Relaxed surfaces of BN (P63/mmc)

Miller indices refer to the conventional cell with roughly a = 2.5 Å, c = 6.5 Å. A slab's termination, or an adsorbate's site, needn't be the most stable one. Unless it was free, the lattice is the bulk crystal's, which may come from another functional.

A (0001) slab (6 B and 6 N atoms), relaxed in r2SCAN+rVV10 with the first 4 atoms held:
12
Lattice="2.5006 0 0 -1.2503 2.1656 0 0 0 29.4925" pbc="T T F"
B 1.25 0.722 13.115
N 0 1.444 13.115
N 1.25 0.722 16.377
B 0 1.444 16.377
B 1.25 0.722 6.569
N 0 1.444 6.568
N 1.25 0.722 9.854
B 0 1.444 9.854
B 1.25 0.722 19.639
N 0 1.444 19.639
N 1.25 0.722 22.925
B 0 1.444 22.923
